Relaxed structures from a DFT study of COOH adsorbed on Sc/Si-terminated ScSi(010) (axes c < a < b)

They can include metastable forms and reference structures, such as a clean host or a free molecule. Learned potentials proposed many of the starting structures, and made any amorphous part.

A slab (CHO2Sc32Si32), relaxed in rev-vdW-DF2 with the first 32 atoms held:
68
Lattice="10.8048 0 0 -0.896 10.7675 0 0 0 25" pbc="T T F"
Sc 0.619 0.673 6
Sc 6.022 0.673 6
Sc 3.096 3.365 6
Sc 8.499 3.365 6
Sc 0.171 6.057 6
Sc 5.574 6.057 6
Sc 2.648 8.749 6
Sc 8.051 8.749 6
Si 3.321 0.673 6.562
Si 8.723 0.673 6.562
Si 0.395 3.365 6.562
Si 5.798 3.365 6.562
Si 2.873 6.057 6.562
Si 8.275 6.057 6.562
Si -0.053 8.749 6.562
Si 5.35 8.749 6.562
Si 4.559 2.019 8.182
Si 9.961 2.019 8.182
Si 1.634 4.711 8.182
Si 7.036 4.711 8.182
Si 4.111 7.403 8.182
Si 9.514 7.403 8.182
Si 1.186 10.095 8.182
Si 6.588 10.095 8.182
Sc 1.858 2.019 8.744
Sc 7.26 2.019 8.744
Sc 4.335 4.711 8.744
Sc 9.738 4.711 8.744
Sc 1.41 7.403 8.744
Sc 6.812 7.403 8.744
Sc 3.887 10.095 8.744
Sc 9.289 10.095 8.744
Sc 4.556 2.015 10.947
Sc 9.956 2.026 10.928
Sc 1.635 4.712 10.937
Sc 7.037 4.712 10.937
Sc 4.119 7.397 10.928
Sc 9.518 7.407 10.946
Sc 6.589 10.095 10.937
Sc 1.189 10.098 10.952
Si 1.858 2.023 11.498
Si 7.252 2.018 11.499
Si 4.334 4.702 11.499
Si 9.74 4.721 11.499
Si 1.414 7.405 11.499
Si 6.822 7.406 11.499
Si 3.891 10.095 11.498
Si 9.291 10.098 11.499
Si 0.585 0.705 13.098
Si 2.683 8.717 13.098
Si 6.008 0.668 13.164
Si 3.093 3.35 13.164
Si 8.493 3.372 13.155
Si 0.177 6.071 13.162
Si 5.581 6.052 13.155
Si 8.065 8.755 13.162
Sc 8.715 0.683 13.574
Sc 0.386 3.375 13.572
Sc 5.795 3.361 13.583
Sc 2.883 6.05 13.574
Sc 8.281 6.063 13.583
Sc 5.36 8.74 13.572
Sc 3.277 0.625 13.735
Sc -0.002 8.803 13.703
C 0.91 9.791 15.68
O 1.77 10.728 15.676
O 0.542 9.382 16.913
H 1.042 9.923 17.575

A slab (CHO2Sc32Si32), relaxed in rev-vdW-DF2 with the first 32 atoms held:
68
Lattice="10.8048 0 0 -0.896 10.7675 0 0 0 25" pbc="T T F"
Sc 0.619 0.673 6
Sc 6.022 0.673 6
Sc 3.096 3.365 6
Sc 8.499 3.365 6
Sc 0.171 6.057 6
Sc 5.574 6.057 6
Sc 2.648 8.749 6
Sc 8.051 8.749 6
Si 3.321 0.673 6.562
Si 8.723 0.673 6.562
Si 0.395 3.365 6.562
Si 5.798 3.365 6.562
Si 2.873 6.057 6.562
Si 8.275 6.057 6.562
Si -0.053 8.749 6.562
Si 5.35 8.749 6.562
Si 4.559 2.019 8.182
Si 9.961 2.019 8.182
Si 1.634 4.711 8.182
Si 7.036 4.711 8.182
Si 4.111 7.403 8.182
Si 9.514 7.403 8.182
Si 1.186 10.095 8.182
Si 6.588 10.095 8.182
Sc 1.858 2.019 8.744
Sc 7.26 2.019 8.744
Sc 4.335 4.711 8.744
Sc 9.738 4.711 8.744
Sc 1.41 7.403 8.744
Sc 6.812 7.403 8.744
Sc 3.887 10.095 8.744
Sc 9.289 10.095 8.744
Sc 4.568 2.013 10.927
Sc 9.966 2.024 10.947
Sc 7.036 4.712 10.938
Sc 4.107 7.398 10.947
Sc 9.508 7.411 10.927
Sc 1.187 10.094 10.938
Sc 6.59 10.097 10.937
Sc 1.637 4.714 10.95
Si 1.863 2.02 11.496
Si 7.27 2.022 11.5
Si 4.339 4.712 11.499
Si 9.738 4.716 11.496
Si 1.411 7.406 11.499
Si 6.804 7.402 11.5
Si 3.887 10.085 11.5
Si 9.293 10.104 11.5
Si 3.133 3.331 13.094
Si 0.136 6.09 13.095
Si 0.625 0.69 13.165
Si 6.03 0.667 13.156
Si 8.516 3.372 13.166
Si 5.559 6.051 13.164
Si 2.645 8.733 13.164
Si 8.045 8.756 13.156
Sc 3.332 0.666 13.575
Sc 8.73 0.68 13.581
Sc 5.808 3.356 13.575
Sc 8.267 6.067 13.575
Sc 5.346 8.744 13.586
Sc -0.062 8.758 13.575
Sc 0.449 3.421 13.693
Sc 2.825 6.003 13.741
O 2.185 5.303 15.637
C 1.325 4.378 15.72
H 0.378 3.372 17.023
O 1.039 4.088 17.023

A slab (CHO2Sc32Si32), relaxed in rev-vdW-DF2 with the first 32 atoms held:
68
Lattice="10.8048 0 0 -0.896 10.7675 0 0 0 25" pbc="T T F"
Sc 0.619 0.673 6
Sc 6.022 0.673 6
Sc 3.096 3.365 6
Sc 8.499 3.365 6
Sc 0.171 6.057 6
Sc 5.574 6.057 6
Sc 2.648 8.749 6
Sc 8.051 8.749 6
Si 3.321 0.673 6.562
Si 8.723 0.673 6.562
Si 0.395 3.365 6.562
Si 5.798 3.365 6.562
Si 2.873 6.057 6.562
Si 8.275 6.057 6.562
Si -0.053 8.749 6.562
Si 5.35 8.749 6.562
Si 4.559 2.019 8.182
Si 9.961 2.019 8.182
Si 1.634 4.711 8.182
Si 7.036 4.711 8.182
Si 4.111 7.403 8.182
Si 9.514 7.403 8.182
Si 1.186 10.095 8.182
Si 6.588 10.095 8.182
Sc 1.858 2.019 8.744
Sc 7.26 2.019 8.744
Sc 4.335 4.711 8.744
Sc 9.738 4.711 8.744
Sc 1.41 7.403 8.744
Sc 6.812 7.403 8.744
Sc 3.887 10.095 8.744
Sc 9.289 10.095 8.744
Sc 4.554 2.011 10.933
Sc 9.966 2.026 10.934
Sc 1.658 4.712 10.94
Sc 7.044 4.717 10.933
Sc 4.112 7.378 10.94
Sc 9.51 7.426 10.941
Sc 1.162 10.096 10.941
Sc 6.581 10.089 10.934
Si 1.857 2.02 11.508
Si 7.261 2.018 11.531
Si 4.356 4.691 11.52
Si 9.75 4.726 11.462
Si 1.409 7.404 11.492
Si 6.811 7.403 11.508
Si 3.873 10.081 11.462
Si 9.268 10.114 11.524
Si 5.972 0.628 13.082
Si 8.54 3.418 13.082
Si 0.175 6.061 13.149
Si 2.645 8.745 13.148
Si 0.594 0.682 13.178
Si 3.125 3.355 13.171
Si 5.586 6.029 13.171
Si 8.039 8.773 13.178
Sc 3.31 0.661 13.575
Sc 0.408 3.379 13.57
Sc 2.873 6.056 13.576
Sc 8.286 6.068 13.575
Sc -0.054 8.749 13.576
Sc 5.336 8.735 13.569
Sc 8.657 0.734 13.747
Sc 5.873 3.295 13.736
O 7.891 1.436 15.636
C 6.955 2.301 15.661
O 6.575 2.658 16.909
H 7.13 2.151 17.553

A slab (CHO2Sc32Si32), relaxed in rev-vdW-DF2 with the first 32 atoms held:
68
Lattice="10.8048 0 0 -0.896 10.7675 0 0 0 25" pbc="T T F"
Sc 0.619 0.673 6
Sc 6.022 0.673 6
Sc 3.096 3.365 6
Sc 8.499 3.365 6
Sc 0.171 6.057 6
Sc 5.574 6.057 6
Sc 2.648 8.749 6
Sc 8.051 8.749 6
Si 3.321 0.673 6.562
Si 8.723 0.673 6.562
Si 0.395 3.365 6.562
Si 5.798 3.365 6.562
Si 2.873 6.057 6.562
Si 8.275 6.057 6.562
Si -0.053 8.749 6.562
Si 5.35 8.749 6.562
Si 4.559 2.019 8.182
Si 9.961 2.019 8.182
Si 1.634 4.711 8.182
Si 7.036 4.711 8.182
Si 4.111 7.403 8.182
Si 9.514 7.403 8.182
Si 1.186 10.095 8.182
Si 6.588 10.095 8.182
Sc 1.858 2.019 8.744
Sc 7.26 2.019 8.744
Sc 4.335 4.711 8.744
Sc 9.738 4.711 8.744
Sc 1.41 7.403 8.744
Sc 6.812 7.403 8.744
Sc 3.887 10.095 8.744
Sc 9.289 10.095 8.744
Sc 4.568 2.013 10.927
Sc 9.966 2.024 10.947
Sc 7.036 4.712 10.938
Sc 4.107 7.399 10.948
Sc 9.507 7.411 10.927
Sc 1.187 10.095 10.938
Sc 6.59 10.097 10.938
Sc 1.637 4.714 10.95
Si 1.863 2.02 11.496
Si 7.27 2.023 11.499
Si 4.339 4.712 11.499
Si 9.738 4.716 11.496
Si 1.41 7.406 11.499
Si 6.804 7.402 11.5
Si 3.887 10.086 11.499
Si 9.293 10.104 11.5
Si 3.133 3.332 13.095
Si 0.135 6.09 13.095
Si 0.625 0.69 13.166
Si 6.03 0.667 13.156
Si 8.516 3.372 13.165
Si 5.559 6.052 13.164
Si 2.645 8.734 13.164
Si 8.045 8.756 13.156
Sc 3.332 0.666 13.575
Sc 8.729 0.68 13.581
Sc 5.809 3.356 13.575
Sc 8.267 6.067 13.575
Sc 5.346 8.745 13.586
Sc -0.062 8.758 13.575
Sc 0.448 3.422 13.693
Sc 2.824 6.004 13.741
O 2.183 5.305 15.637
C 1.336 4.369 15.72
H 0.424 3.331 17.02
O 1.078 4.054 17.022

A slab (CHO2Sc32Si32), relaxed in rev-vdW-DF2 with the first 32 atoms held:
68
Lattice="10.8048 0 0 -0.896 10.7675 0 0 0 25" pbc="T T F"
Sc 0.619 0.673 6
Sc 6.022 0.673 6
Sc 3.096 3.365 6
Sc 8.499 3.365 6
Sc 0.171 6.057 6
Sc 5.574 6.057 6
Sc 2.648 8.749 6
Sc 8.051 8.749 6
Si 3.321 0.673 6.562
Si 8.723 0.673 6.562
Si 0.395 3.365 6.562
Si 5.798 3.365 6.562
Si 2.873 6.057 6.562
Si 8.275 6.057 6.562
Si -0.053 8.749 6.562
Si 5.35 8.749 6.562
Si 4.559 2.019 8.182
Si 9.961 2.019 8.182
Si 1.634 4.711 8.182
Si 7.036 4.711 8.182
Si 4.111 7.403 8.182
Si 9.514 7.403 8.182
Si 1.186 10.095 8.182
Si 6.588 10.095 8.182
Sc 1.858 2.019 8.744
Sc 7.26 2.019 8.744
Sc 4.335 4.711 8.744
Sc 9.738 4.711 8.744
Sc 1.41 7.403 8.744
Sc 6.812 7.403 8.744
Sc 3.887 10.095 8.744
Sc 9.289 10.095 8.744
Sc 4.579 2.013 10.949
Sc 1.628 4.728 10.946
Sc 4.085 7.391 10.934
Sc 9.51 7.395 10.924
Sc 1.204 10.104 10.934
Sc 6.588 10.101 10.921
Sc 9.959 2.039 10.954
Sc 7.043 4.684 10.961
Si 6.779 7.358 11.417
Si 1.864 2.032 11.482
Si 4.34 4.703 11.501
Si 1.395 7.411 11.512
Si 3.898 10.093 11.504
Si 9.305 10.12 11.469
Si 7.287 2.008 11.558
Si 9.723 4.718 11.551
Si 8.023 8.718 12.898
Si 0.639 0.705 13.116
Si 6.045 0.664 13.189
Si 3.099 3.366 13.162
Si 8.506 3.359 13.235
Si 0.167 6.074 13.167
Si 5.59 6.06 13.156
Si 2.638 8.752 13.16
Sc 5.354 8.735 13.543
Sc 3.325 0.672 13.58
Sc 0.413 3.371 13.596
Sc 5.789 3.369 13.601
Sc 2.882 6.057 13.58
Sc 8.271 6.186 13.748
Sc -0.137 8.795 13.653
Sc 8.791 0.49 13.816
C 8.952 9.044 15.162
O 8.285 10.041 15.617
O 8.461 7.736 15.683
H 7.664 7.923 16.231
